Relaxed structures from a DFT study of the (-301) twin boundary in monoclinic HfO2

They can include metastable forms and reference structures, such as a clean host or a free molecule. Learned potentials proposed many of the starting structures, and made any amorphous part.

One form of the boundary (70 Hf and 140 O atoms), relaxed in r2SCAN:
210
Lattice="5.1817 0 0 0 15.8663 0 -1.6405 3.4956 30.5803" pbc="T T T"
O 3.843 0.145 0.204
O 0.834 6.156 0.21
Hf 4.981 11.728 0.183
O 1.265 13.234 0.586
Hf 2.379 1.635 0.693
O 3.417 7.189 0.66
Hf 2.793 9.196 1.02
O 3.933 13.523 1.034
O 1.738 3.654 1.082
O 1.326 10.667 1.413
O 4.323 4.675 1.473
Hf 0.205 15.041 1.505
O 0.796 1.178 1.906
Hf 4.986 6.653 1.884
O 3.816 10.984 1.89
O 1.247 8.187 2.249
Hf 2.411 12.559 2.242
O 3.448 2.191 2.339
Hf 2.794 4.138 2.765
O 3.924 8.478 2.773
O 1.716 14.538 2.771
O 1.307 5.721 3.131
Hf 0.195 9.97 3.092
O 4.307 15.582 3.21
O 0.737 12.066 3.304
O 3.877 5.906 3.633
Hf -0.184 1.616 3.677
O 3.465 13.115 3.884
Hf 2.413 7.405 3.963
O 1.256 3.307 4.078
O 1.599 9.317 4.418
O 3.864 3.345 4.548
Hf 2.761 15.066 4.512
O 1.552 0.87 4.58
O 4.401 10.661 4.883
Hf 0.169 4.921 4.962
Hf -0.102 12.601 4.997
O 3.975 0.792 5.565
O 1.499 6.39 5.556
O 3.528 8.009 5.597
O 1.704 11.689 5.706
O 1.126 14.218 5.73
Hf 2.343 2.445 5.789
Hf 2.807 9.952 5.918
O 3.754 14.027 6.268
O 4.144 5.468 6.517
O 0.944 3.816 6.574
Hf -0.158 15.648 7.14
O 1.422 1.063 7.161
Hf 2.69 6.77 7.156
Hf 2.105 12.994 7.231
O 1.944 8.757 7.407
O 3.419 3.018 7.561
O 3.288 11.07 7.701
O 0.804 11.548 8.05
Hf -0.216 4.558 8.269
O 0.659 14.086 8.289
O 1.149 6.094 8.414
O 4.039 16.328 8.759
Hf 2.368 1.856 8.873
O 3.571 5.944 8.941
Hf 1.827 9.969 8.975
O 3.104 13.384 9.002
Hf 4.467 11.886 9.294
O 0.818 3.047 9.523
O -0.006 9.816 9.725
O 2.704 8.403 9.944
O 1.398 16.201 9.86
Hf 1.561 14.257 10.179
Hf 2.08 6.438 10.358
O 2.999 10.933 10.526
O 3.25 2.357 10.611
O 0.656 12.382 10.664
Hf -0.491 16.737 10.847
O 0.536 5.204 10.861
Hf 4.117 9.088 11.332
O -0.054 14.779 11.325
O 2.997 4.992 11.442
Hf 1.605 3.487 11.622
O 0.458 7.69 11.624
O 2.713 13.568 11.699
O 0.806 1.59 12.154
O 3.129 7.427 12.198
Hf 1.908 11.718 12.222
O 3.385 16.159 12.42
Hf -0.578 5.867 12.498
O 0.447 10.218 12.524
O 3.007 9.967 12.938
O 0.137 3.976 13.033
Hf 4.124 14.254 13.031
O 2.672 2.88 13.346
Hf 1.549 8.389 13.372
O 0.434 12.738 13.423
O 0.915 6.467 13.831
Hf 1.975 16.807 13.764
O 3.09 12.422 13.869
O 0.472 15.295 14.193
O 3.544 5.382 14.254
Hf -0.612 10.948 14.286
Hf 4.169 3.386 14.613
O 0.034 8.958 14.654
O 2.978 14.968 14.654
O 0.445 1.909 15.102
O 2.628 7.916 15.053
Hf 1.536 13.484 15.139
Hf 2.005 5.878 15.441
O 0.914 11.446 15.528
O 3.096 17.453 15.478
O 0.563 4.394 15.926
O 3.507 10.404 15.927
Hf -0.627 15.976 15.967
Hf 4.154 8.413 16.294
O -0.003 13.98 16.327
O 3.069 4.067 16.387
O 0.451 6.94 16.712
O 2.626 12.895 16.749
Hf 1.567 2.555 16.816
O 3.107 6.623 17.157
Hf 1.992 10.973 17.208
O 0.87 16.482 17.234
Hf -0.583 5.108 17.549
O 3.404 15.386 17.547
O 0.534 9.395 17.642
O 3.094 9.144 18.056
Hf 4.119 13.495 18.082
O 0.156 3.203 18.161
Hf 1.633 7.644 18.358
O 0.412 11.935 18.382
O 2.736 17.772 18.426
O 0.828 5.794 18.881
O 3.084 11.672 18.956
Hf 1.936 15.875 18.958
O 0.545 14.37 19.138
Hf -0.576 10.274 19.248
O 3.595 4.583 19.255
Hf 4.032 2.625 19.733
O 3.005 14.158 19.72
O 2.885 6.98 19.916
O 0.291 17.004 19.969
O 0.542 8.429 20.055
Hf 1.461 12.924 20.222
Hf 1.98 5.104 20.402
O 0.837 10.958 20.636
O 2.143 3.161 20.72
O 3.547 9.546 20.856
O 2.723 16.315 21.057
Hf -0.926 7.476 21.286
O 0.438 5.978 21.579
Hf 1.714 9.393 21.605
O -0.03 13.418 21.639
Hf 1.173 17.506 21.707
O -0.498 3.034 21.822
O 2.392 13.268 22.166
O 2.882 5.276 22.291
Hf 3.757 14.804 22.311
O 2.737 7.814 22.53
O 0.253 8.292 22.879
O 0.122 16.344 23.019
O 1.597 10.605 23.174
Hf 1.436 6.368 23.349
Hf 3.699 3.714 23.441
Hf 0.851 12.592 23.424
O 2.119 18.299 23.419
O 2.597 15.546 24.006
O -0.603 13.894 24.063
O -0.212 5.335 24.313
Hf 0.734 9.41 24.662
O 2.415 5.143 24.85
Hf 1.198 16.916 24.791
O 1.837 7.673 24.874
O 0.013 11.353 24.983
O 2.042 12.972 25.025
O -0.434 18.569 25.015
Hf 3.643 6.761 25.583
Hf 3.372 14.441 25.618
O -0.859 8.701 25.697
O -0.323 16.017 26.032
O 1.989 18.492 26
Hf 0.78 4.296 26.068
O 1.942 10.045 26.163
O 2.285 16.055 26.503
Hf 1.128 11.957 26.618
O 0.076 6.247 26.696
O -0.336 13.456 26.948
Hf 3.725 17.746 26.903
O 2.804 7.296 27.276
O -0.766 3.78 27.37
O 2.235 13.641 27.449
Hf 3.346 9.392 27.489
O 1.825 4.824 27.809
O -0.383 10.884 27.807
Hf 0.747 15.224 27.815
O 0.093 17.171 28.241
Hf 1.13 6.803 28.338
O 2.294 11.175 28.331
O -0.275 8.378 28.69
Hf -1.445 12.708 28.696
O 2.745 18.184 28.674
Hf 3.336 4.321 29.075
O -0.782 14.687 29.107
O 2.215 8.695 29.168
O -0.392 5.839 29.546
O 1.803 15.708 29.498
Hf 0.748 10.166 29.56
O 0.124 12.173 29.921
Hf 1.162 17.727 29.887
O 2.277 6.128 29.994
Hf -1.44 7.633 30.398
O 2.707 13.206 30.371
O -0.302 19.217 30.377

One form of the boundary (72 Hf and 144 O atoms), relaxed in r2SCAN:
216
Lattice="5.1817 0 0 0 15.8663 0 2.5064 5.6409 30.751" pbc="T T T"
O 3.839 0.159 0.223
O 0.815 6.163 0.184
Hf 5.015 11.731 0.225
Hf 2.365 1.644 0.616
O 3.405 7.19 0.64
O 1.301 13.199 0.648
O 1.709 3.676 1.03
Hf 2.816 9.211 1.041
O 3.965 13.508 1.085
O 1.376 10.693 1.45
O 4.309 4.692 1.46
Hf 0.225 15.027 1.513
O 0.817 1.164 1.854
Hf 4.949 6.675 1.856
O 3.885 11.005 1.938
O 1.239 8.174 2.24
O 3.404 2.22 2.287
Hf 2.45 12.558 2.379
Hf 2.75 4.167 2.709
O 3.921 8.464 2.774
O 1.75 14.498 2.757
Hf 5.42 9.974 3.116
O 4.286 15.577 3.136
O 1.282 5.751 3.202
Hf 4.953 1.659 3.556
O 3.828 5.962 3.589
O 0.91 11.951 3.552
O 1.142 3.249 3.895
Hf 2.366 7.436 3.955
O 3.512 13.114 4.113
O 1.751 9.363 4.36
O 3.832 3.457 4.463
Hf 2.756 15.11 4.494
O 1.436 16.697 4.62
O 4.409 10.523 4.833
Hf 5.299 4.94 4.867
Hf 5.101 12.466 5.227
O 3.893 1.011 5.295
O 1.036 14.109 5.482
Hf 2.289 2.396 5.599
O 1.055 6.843 5.585
O 3.425 7.801 5.731
O 1.721 4.389 6.019
Hf 2.857 9.901 6.003
O 1.745 11.581 6.208
O 4.304 5.492 6.549
O 3.339 14.732 6.484
O 0.683 2.024 6.977
Hf 2.418 5.989 7.079
Hf 4.983 7.727 7.149
O 1.458 9.054 7.217
Hf 4.448 16.444 7.312
Hf 1.785 13.669 7.37
O 3.077 2.026 7.531
O 4.258 9.595 7.492
O 4.976 12.434 7.5
O 5.595 14.927 8.206
Hf 0.859 10.669 8.267
O 2.4 4.519 8.483
O 2.321 12.063 8.538
O 1.086 6.939 8.575
O 3.66 6.881 8.599
Hf 1.537 2.618 8.825
O 2.819 14.526 9.056
O 5.108 17.142 9.293
Hf 4.017 12.926 9.385
Hf 3.782 5.205 9.8
O 4.719 10.923 9.767
O 2.026 9.645 9.908
O 5.27 3.795 9.987
O 2.379 17.064 9.982
Hf 1.128 15.438 10.142
Hf 1.424 7.765 10.457
O 5.606 13.453 10.541
O 2.755 3.592 10.767
O 5.214 6.263 11.016
Hf 4.072 17.827 11.009
O 3.01 12.299 11.066
O 2.56 6.126 11.204
Hf 3.551 10.291 11.281
O 4.748 15.883 11.465
O 5.096 8.762 11.63
Hf 1.109 4.483 11.828
O 2.121 14.828 11.86
O 5.63 2.547 12.231
O 2.579 8.505 12.164
Hf 1.441 12.831 12.227
O 5.167 11.279 12.604
Hf 4.061 7.019 12.652
O 3.048 17.338 12.737
O 4.661 4.998 13.04
O 2.496 10.977 13.075
Hf 3.646 15.315 13.08
O 2.074 4.006 13.526
Hf 6.215 9.524 13.459
O 5.091 13.796 13.499
O 5.584 7.535 13.865
O 2.574 13.491 13.95
Hf 1.473 17.819 13.916
O 2.973 6.485 14.279
Hf 4.054 11.999 14.322
O 5.211 16.311 14.342
Hf 3.642 4.476 14.737
O 4.699 10.015 14.745
O 2.524 16 14.81
O 5.096 2.97 15.148
O 2.111 8.995 15.127
Hf 6.228 14.508 15.191
Hf 1.46 7 15.56
O 5.577 12.512 15.624
O 2.592 18.538 15.603
O 5.164 5.507 15.941
O 2.989 11.492 16.006
Hf 4.046 17.032 16.013
O 2.477 5.197 16.409
Hf 3.634 9.508 16.429
O 4.715 15.023 16.472
Hf 6.215 3.688 16.835
O 5.114 8.016 16.801
O 2.104 13.972 16.886
O 5.614 17.501 17.225
O 2.598 7.711 17.252
Hf 1.473 11.983 17.292
Hf 4.042 6.193 17.671
O 5.192 10.53 17.676
O 3.027 16.509 17.711
O 4.64 4.169 18.014
O 2.521 10.228 18.147
Hf 3.627 14.488 18.099
Hf 6.247 8.676 18.524
O 2.058 18.96 18.52
O 5.109 13.002 18.587
O 5.567 6.679 18.891
Hf 6.579 17.024 18.923
O 2.592 12.746 19.121
O 2.941 5.624 19.286
Hf 4.137 11.217 19.47
O 5.128 15.381 19.547
Hf 3.616 3.68 19.742
O 4.679 9.208 19.685
O 2.475 15.244 19.735
O 4.933 17.915 19.984
O 2.082 8.054 20.21
Hf 6.264 13.742 20.294
Hf 6.56 6.069 20.609
O 5.309 4.443 20.769
O 5.662 11.862 20.843
O 2.419 17.712 20.764
O 2.969 10.584 20.984
Hf 3.906 16.302 20.951
Hf 3.671 8.581 21.366
O 2.581 4.365 21.458
O 4.869 6.981 21.695
Hf 6.151 18.889 21.926
O 5.367 9.445 22.213
O 4.028 14.626 22.152
O 6.602 14.568 22.176
O 5.288 16.988 22.268
O 2.093 6.58 22.545
Hf 6.829 10.838 22.483
O 4.611 19.481 23.22
O 2.712 9.074 23.251
O 3.43 11.912 23.259
Hf 3.24 5.063 23.439
Hf 5.903 7.839 23.381
O 6.231 12.453 23.534
Hf 2.705 13.78 23.602
Hf 5.27 15.518 23.672
O 7.005 19.483 23.774
O 3.384 16.015 24.202
O 4.349 6.775 24.267
O 5.943 9.926 24.543
Hf 4.831 11.606 24.748
O 5.967 17.118 24.732
O 4.263 13.706 25.02
O 6.633 14.664 25.166
Hf 5.399 19.112 25.152
O 6.653 7.399 25.269
Hf 2.587 9.041 25.524
O 3.795 20.496 25.456
O 3.279 10.984 25.918
Hf 2.389 16.567 25.884
O 6.252 4.81 26.131
Hf 4.932 6.398 26.257
O 3.856 18.05 26.288
O 5.937 12.144 26.391
O 4.176 8.393 26.638
Hf 5.323 14.071 26.796
O 6.546 18.259 26.856
O 6.778 9.556 27.199
O 3.86 15.546 27.162
Hf 2.735 19.848 27.195
O 6.406 15.756 27.549
O 3.402 5.93 27.615
Hf 2.268 11.533 27.635
O 5.938 7.01 27.994
O 3.767 13.043 27.977
Hf 4.938 17.34 28.042
Hf 5.238 8.949 28.372
O 6.449 13.333 28.511
O 4.284 19.287 28.464
O 3.803 10.502 28.813
Hf 2.739 14.832 28.895
O 6.872 20.344 28.897
Hf 7.463 6.48 29.237
O 6.312 10.814 29.301
O 3.38 16.815 29.291
O 3.724 7.999 29.666
Hf 4.872 12.296 29.71
O 5.979 17.831 29.721
O 6.387 8.308 30.103
O 4.283 14.317 30.111
Hf 5.323 19.863 30.135
Hf 2.673 9.776 30.526
O 3.849 21.348 30.528
O 6.873 15.344 30.567

One form of the boundary (72 Hf and 144 O atoms), relaxed in r2SCAN:
216
Lattice="5.1817 0 0 0 15.8663 0 1.584 3.774 30.8802" pbc="T T T"
O 3.922 0.17 0.232
O 1.702 6.136 0.211
Hf 2.826 11.708 0.232
Hf 0.201 1.654 0.625
O 4.299 7.214 0.589
O 1.35 13.197 0.649
O 0.85 3.652 1.054
Hf 4.973 9.193 1.076
O 3.866 13.516 1.058
O 3.446 4.705 1.428
O 1.272 10.696 1.496
Hf 2.387 14.991 1.473
Hf 2.786 6.692 1.847
O 1.704 1.102 1.877
O 3.939 11.001 1.959
O 4.254 2.229 2.255
O 1.3 8.152 2.307
Hf 0.265 12.492 2.375
Hf 4.975 4.179 2.71
O 3.804 8.484 2.729
O 0.908 14.479 2.779
O 3.485 15.606 3.128
O 1.293 5.672 3.218
Hf 2.357 9.997 3.207
Hf 2.767 1.678 3.519
O 3.936 5.972 3.553
O 1.723 11.993 3.685
O 1.197 2.972 3.818
O 4.214 13.146 3.887
Hf 5.353 7.464 4.034
O 0.777 9.431 4.377
Hf 4.951 15.016 4.391
O 3.795 3.47 4.476
O 1.245 0.617 4.806
Hf 2.514 5.146 4.918
O 3.214 10.503 4.984
O 3.832 0.974 5.362
Hf 3.022 12.486 5.378
Hf 5.382 2.353 5.544
O 1.503 6.91 5.507
O 4.051 8.058 5.521
O 1.463 14.051 5.67
O 1.009 4.21 5.886
Hf 4.902 9.884 6.047
O 4.957 11.916 6.056
O 4.033 14.394 6.224
O 3.6 5.724 6.532
Hf 2.368 15.644 6.528
O 1.288 1.493 7.091
O 1.381 9.306 7.148
Hf 2.687 7.769 7.161
Hf 5.324 5.133 7.45
Hf 0.528 13.202 7.461
O 2.464 12.344 7.6
O 4.4 3.15 7.761
O 4.079 9.169 7.82
O 1.446 6.443 8.18
O 1.588 14.939 8.273
O 1.564 3.899 8.395
O 5.16 11.548 8.528
Hf 0.702 2.128 8.887
O 4.495 13.918 8.989
Hf 0.54 9.593 9.086
O 4.45 5.522 9.252
Hf 3.203 3.976 9.485
O 2.139 8.295 9.463
Hf 3.484 12.155 9.521
O 2.463 2 9.88
O 4.911 16.51 9.888
O 4.856 8.103 10.186
O 2.016 10.755 10.158
Hf 0.987 6.591 10.254
Hf 0.555 14.695 10.403
O 4.745 3.102 10.67
O 4.505 10.569 10.683
O 2.075 13.294 10.793
O 1.93 4.684 10.857
Hf 3.158 8.995 11.111
O 4.708 13.065 11.355
Hf 3.646 17.207 11.425
O 2.392 7.095 11.67
O 2.137 15.769 11.716
Hf 0.939 11.511 11.838
O 5.014 5.825 11.871
O 4.686 15.503 12.19
Hf 0.648 3.974 12.313
O 1.628 9.578 12.361
Hf 3.177 13.986 12.603
O 2.12 2.435 12.657
O 4.221 8.427 12.823
O 4.733 2.158 13.075
O 2.491 12.069 13.062
Hf 3.582 6.45 13.171
O 5.084 10.975 13.527
Hf 1.032 16.504 13.5
O 2.123 4.923 13.628
O 1.664 14.55 13.897
O 4.665 4.598 14.032
Hf 5.77 8.956 13.993
O 4.245 13.497 14.275
Hf 3.173 3.154 14.428
O 2.033 7.44 14.482
Hf 3.57 11.487 14.755
O 2.525 17.031 14.795
O 4.71 7.102 14.902
O 5.103 16.004 15.136
O 2.131 9.984 15.215
Hf 1.004 5.651 15.327
Hf 5.761 13.989 15.553
O 1.662 3.636 15.744
O 4.635 9.656 15.665
O 2.055 12.538 15.978
O 4.241 2.609 16.085
Hf 3.196 8.153 16.125
O 4.733 12.2 16.398
Hf 3.592 16.486 16.453
O 2.521 6.143 16.605
O 2.101 15.042 16.848
Hf 0.995 10.684 16.887
O 5.101 5.09 16.983
O 4.642 14.717 17.253
Hf 5.734 3.136 17.38
O 1.682 8.665 17.354
Hf 3.184 13.19 17.709
O 4.275 7.571 17.818
O 2.033 17.483 17.805
O 2.545 11.213 18.057
O 4.646 17.206 18.223
Hf 3.589 5.654 18.277
O 5.138 10.062 18.519
Hf 6.118 15.666 18.567
O 2.079 4.137 18.69
Hf 5.827 8.129 19.042
O 1.752 13.815 19.009
O 4.629 3.872 19.164
O 4.374 12.546 19.21
Hf 3.12 2.433 19.456
O 2.058 6.575 19.526
Hf 3.607 10.645 19.769
O 4.836 14.957 20.023
O 4.691 6.346 20.088
O 2.26 9.071 20.198
O 2.021 16.539 20.21
Hf 6.211 4.945 20.478
Hf 5.778 13.049 20.626
O 4.749 8.885 20.722
O 1.91 11.537 20.694
O 1.855 3.13 20.992
O 4.303 17.64 21
Hf 3.282 7.485 21.359
O 4.626 11.346 21.418
Hf 3.563 15.665 21.395
O 2.315 14.118 21.628
Hf 6.225 10.047 21.794
O 2.27 5.722 21.891
Hf 6.064 17.512 21.993
O 1.606 8.093 22.352
O 5.201 15.741 22.485
O 5.178 4.701 22.607
O 5.319 13.197 22.701
O 2.686 10.471 23.061
O 2.365 16.49 23.119
O 4.302 7.297 23.28
Hf 6.237 6.438 23.419
Hf 1.442 14.507 23.431
O 5.384 10.334 23.732
Hf 4.079 11.872 23.719
O 5.478 18.147 23.789
O 3.166 13.916 24.348
Hf 4.398 3.996 24.352
O 2.732 5.246 24.656
O 1.809 7.724 24.824
Hf 1.863 9.756 24.833
O 5.756 15.431 24.994
O 5.303 5.589 25.211
Hf 1.384 17.287 25.336
O 2.715 11.582 25.359
O 5.263 12.73 25.373
Hf 3.744 7.154 25.502
O 2.934 18.666 25.519
O 3.551 9.137 25.896
Hf 4.252 14.494 25.962
O 5.521 19.023 26.074
O 2.97 16.17 26.404
Hf 1.815 4.625 26.489
O 5.988 10.209 26.503
Hf 1.413 12.176 26.846
O 2.551 6.494 26.993
O 5.569 16.669 27.062
O 5.042 7.647 27.195
O 2.83 13.668 27.328
Hf 3.999 17.962 27.361
Hf 4.409 9.643 27.673
O 5.472 13.968 27.662
O 3.281 4.035 27.752
O 5.858 5.161 28.101
O 2.962 11.156 28.152
Hf 1.791 15.461 28.17
Hf 6.5 7.148 28.505
O 5.466 11.488 28.573
O 2.512 17.411 28.625
O 2.827 8.639 28.921
Hf 3.979 12.948 29.033
O 5.062 18.539 29.003
Hf 4.379 4.65 29.407
O 5.494 8.945 29.384
O 3.319 14.935 29.452
O 2.9 6.124 29.822
Hf 1.793 10.448 29.804
O 5.916 15.988 29.826
O 5.416 6.444 30.231
O 2.467 12.427 30.291
Hf 6.565 17.986 30.256
Hf 3.94 7.932 30.648
O 2.843 19.47 30.649
O 5.064 13.504 30.669

One form of the boundary (76 Hf and 152 O atoms), relaxed in r2SCAN:
228
Lattice="5.1817 0 0 0 15.8663 0 2.583 -5.5796 32.4986" pbc="T T T"
O 1.249 0.166 0.211
O 3.439 6.167 0.207
Hf 2.372 11.713 0.223
Hf 4.969 1.644 0.635
O 0.848 7.192 0.626
O 3.835 13.189 0.615
O 1.319 13.499 1.049
O 4.331 3.686 1.05
Hf 0.239 9.194 1.058
O 3.959 10.689 1.443
O 1.755 4.7 1.472
Hf 2.766 15.014 1.49
O 3.423 1.148 1.866
Hf 2.39 6.68 1.871
O 1.281 10.974 1.954
O 0.838 2.229 2.29
O 3.887 8.171 2.295
Hf 4.94 12.519 2.331
Hf 5.387 4.169 2.716
O 4.256 14.476 2.743
O 1.393 8.445 2.78
O 1.629 -0.262 3.091
O 3.93 5.747 3.222
Hf 2.907 9.972 3.165
Hf 2.367 1.642 3.553
O 1.296 5.948 3.615
O 3.449 11.953 3.597
O 3.785 3.209 3.901
O 0.943 13.176 3.877
Hf 5.038 7.452 3.996
O 4.518 9.409 4.382
Hf 5.297 15.066 4.438
O 1.293 3.423 4.475
O 3.995 0.776 4.66
Hf 2.781 4.895 4.842
O 2.061 10.415 4.951
Hf 2.18 12.488 5.237
O 1.299 0.954 5.281
O 3.626 13.935 5.498
Hf 4.913 2.331 5.609
O 3.76 6.789 5.631
O 0.955 7.772 5.756
O 4.368 4.319 6.03
Hf 5.63 9.9 6.092
O 5.439 11.894 6.057
O 0.886 14.566 6.362
O 1.785 5.426 6.535
O 3.314 1.958 6.988
Hf 5.099 5.875 7.097
O 4.066 9.121 7.115
Hf 1.954 0.447 7.249
Hf 2.474 7.625 7.164
Hf 4.517 13.438 7.274
O 5.718 1.872 7.544
O 2.678 12.184 7.537
O 1.713 9.419 7.663
O 3.128 -1.052 8.123
O 5.002 4.397 8.503
Hf 3.513 10.449 8.488
O 5.043 11.752 8.481
O 1.206 6.676 8.634
O 3.823 6.952 8.599
Hf 4.192 2.451 8.842
O 5.482 14.271 9.011
O 2.582 1.104 9.281
Hf 1.461 12.683 9.407
Hf 1.222 5.021 9.827
O 2.158 10.718 9.908
O 5.034 0.987 9.969
O 2.705 3.609 10.017
O 4.659 9.457 10.024
Hf 3.766 -0.624 10.076
Hf 4.054 7.567 10.543
O 3.062 13.26 10.517
O 5.363 3.386 10.758
Hf 1.535 1.761 10.994
O 2.67 6.066 11.051
O 5.615 12.105 11.082
O 5.199 5.93 11.254
O 2.215 -0.172 11.446
Hf 0.991 10.098 11.402
O 2.538 8.561 11.714
O 4.767 -1.233 11.832
Hf 3.736 4.275 11.852
Hf 4.053 12.672 12.239
O 3.076 2.356 12.257
O 5.206 8.301 12.254
O 5.683 1.286 12.728
Hf 1.513 6.814 12.709
O 2.591 11.1 12.655
Hf 1.097 -0.727 13.063
O 2.122 4.804 13.089
O 5.094 10.801 13.126
O 2.537 -2.237 13.501
O 4.723 3.813 13.549
Hf 3.642 9.333 13.518
Hf 4.125 1.762 13.931
O 3.025 7.331 13.931
O 5.201 13.322 13.951
O 5.609 6.283 14.344
O 2.672 0.276 14.353
Hf 1.486 11.835 14.356
O 5.169 -0.033 14.811
Hf 6.278 4.274 14.779
O 2.12 9.821 14.776
Hf 3.686 -1.523 15.208
O 2.559 2.78 15.191
O 4.712 8.792 15.179
O 5.232 2.487 15.639
Hf 4.091 6.796 15.617
O 3.011 12.346 15.626
Hf 1.527 0.976 16.043
O 2.626 5.291 16.015
O 5.6 11.293 16.021
O 2.165 -1.006 16.478
O 5.139 4.996 16.483
Hf 6.237 9.31 16.456
O 4.754 -2.06 16.873
Hf 3.674 3.491 16.882
O 2.533 7.8 16.859
O 3.053 1.495 17.319
O 5.206 7.506 17.307
Hf 4.078 11.81 17.291
O 5.645 0.466 17.722
Hf 1.487 6.013 17.72
O 2.596 10.32 17.688
Hf 6.279 -1.548 18.143
O 5.093 10.011 18.145
O 2.156 4.004 18.154
O 2.563 -3.036 18.548
O 4.739 2.956 18.568
Hf 3.64 8.525 18.567
O 3.042 6.474 18.95
Hf 4.122 0.953 18.981
O 5.227 12.524 18.998
O 2.671 -0.514 19.373
O 5.643 5.482 19.41
Hf 6.668 11.014 19.436
O 5.174 -0.814 19.844
Hf 6.251 3.473 19.79
O 2.082 9.001 19.771
O 2.558 1.985 20.244
O 4.689 7.931 20.242
Hf 3.712 -2.385 20.26
Hf 4.028 6.012 20.646
O 2.997 11.519 20.667
O 5.227 1.725 20.784
Hf 6.774 0.189 21.096
O 5.55 10.459 21.053
O 2.566 4.357 21.245
O 2.15 -1.818 21.416
O 5.095 4.221 21.447
Hf 6.23 8.526 21.505
O 2.402 6.901 21.74
O 4.702 -2.974 21.982
Hf 3.711 2.719 21.956
Hf 3.999 10.91 22.422
O 3.106 0.829 22.475
O 5.06 6.678 22.482
O 2.73 9.299 22.529
O 5.607 -0.431 22.591
Hf 6.543 5.265 22.671
Hf 6.304 -2.396 23.092
O 5.183 9.182 23.218
O 2.283 -3.985 23.488
Hf 3.572 7.836 23.656
O 3.941 3.335 23.9
O 6.559 3.611 23.864
O 2.722 -1.465 24.018
Hf 4.252 -0.162 24.01
O 2.763 5.89 23.996
O 4.636 11.338 24.376
O 6.051 0.868 24.835
O 5.086 -1.897 24.962
O 2.047 8.415 24.955
Hf 3.248 -3.151 25.225
Hf 5.811 9.84 25.25
Hf 5.291 2.661 25.334
O 3.699 1.166 25.384
Hf 2.666 4.411 25.402
O 4.451 8.329 25.511
O 5.979 4.861 25.963
O 6.879 -4.28 26.137
O 2.326 -1.607 26.441
Hf 2.135 0.387 26.407
O 3.397 5.968 26.468
O 6.81 2.515 26.743
O 4.005 3.498 26.868
Hf 2.851 7.956 26.889
O 4.139 -3.648 27
O 6.465 9.333 27.217
Hf 5.585 -2.201 27.262
O 5.704 -0.128 27.548
Hf 4.983 5.391 27.656
O 3.77 9.51 27.839
O 6.472 6.863 28.023
Hf 2.467 -4.779 28.061
O 3.246 0.878 28.117
Hf 2.726 2.835 28.503
O 6.822 -2.89 28.622
O 3.98 7.077 28.598
O 4.316 -1.666 28.902
O 6.469 4.339 28.883
Hf 5.398 8.645 28.946
Hf 4.857 0.315 29.333
O 3.835 4.539 29.276
O 6.136 10.548 29.408
O 6.371 1.841 29.719
O 3.509 -4.19 29.756
Hf 2.377 6.118 29.783
Hf 2.825 -2.233 30.167
O 3.878 2.116 30.204
O 6.926 8.058 30.209
O 6.484 -0.687 30.545
Hf 5.375 3.606 30.628
O 4.341 9.138 30.632
Hf 4.999 -4.727 31.009
O 6.009 5.586 31.027
O 3.806 -0.402 31.056
Hf 7.526 1.093 31.441
O 3.434 6.6 31.448
O 6.445 -3.212 31.45
O 3.929 -2.902 31.884
O 6.917 3.095 31.872
Hf 2.796 8.643 31.864
Hf 5.393 -1.426 32.275
O 4.326 4.12 32.292
O 6.515 10.121 32.288
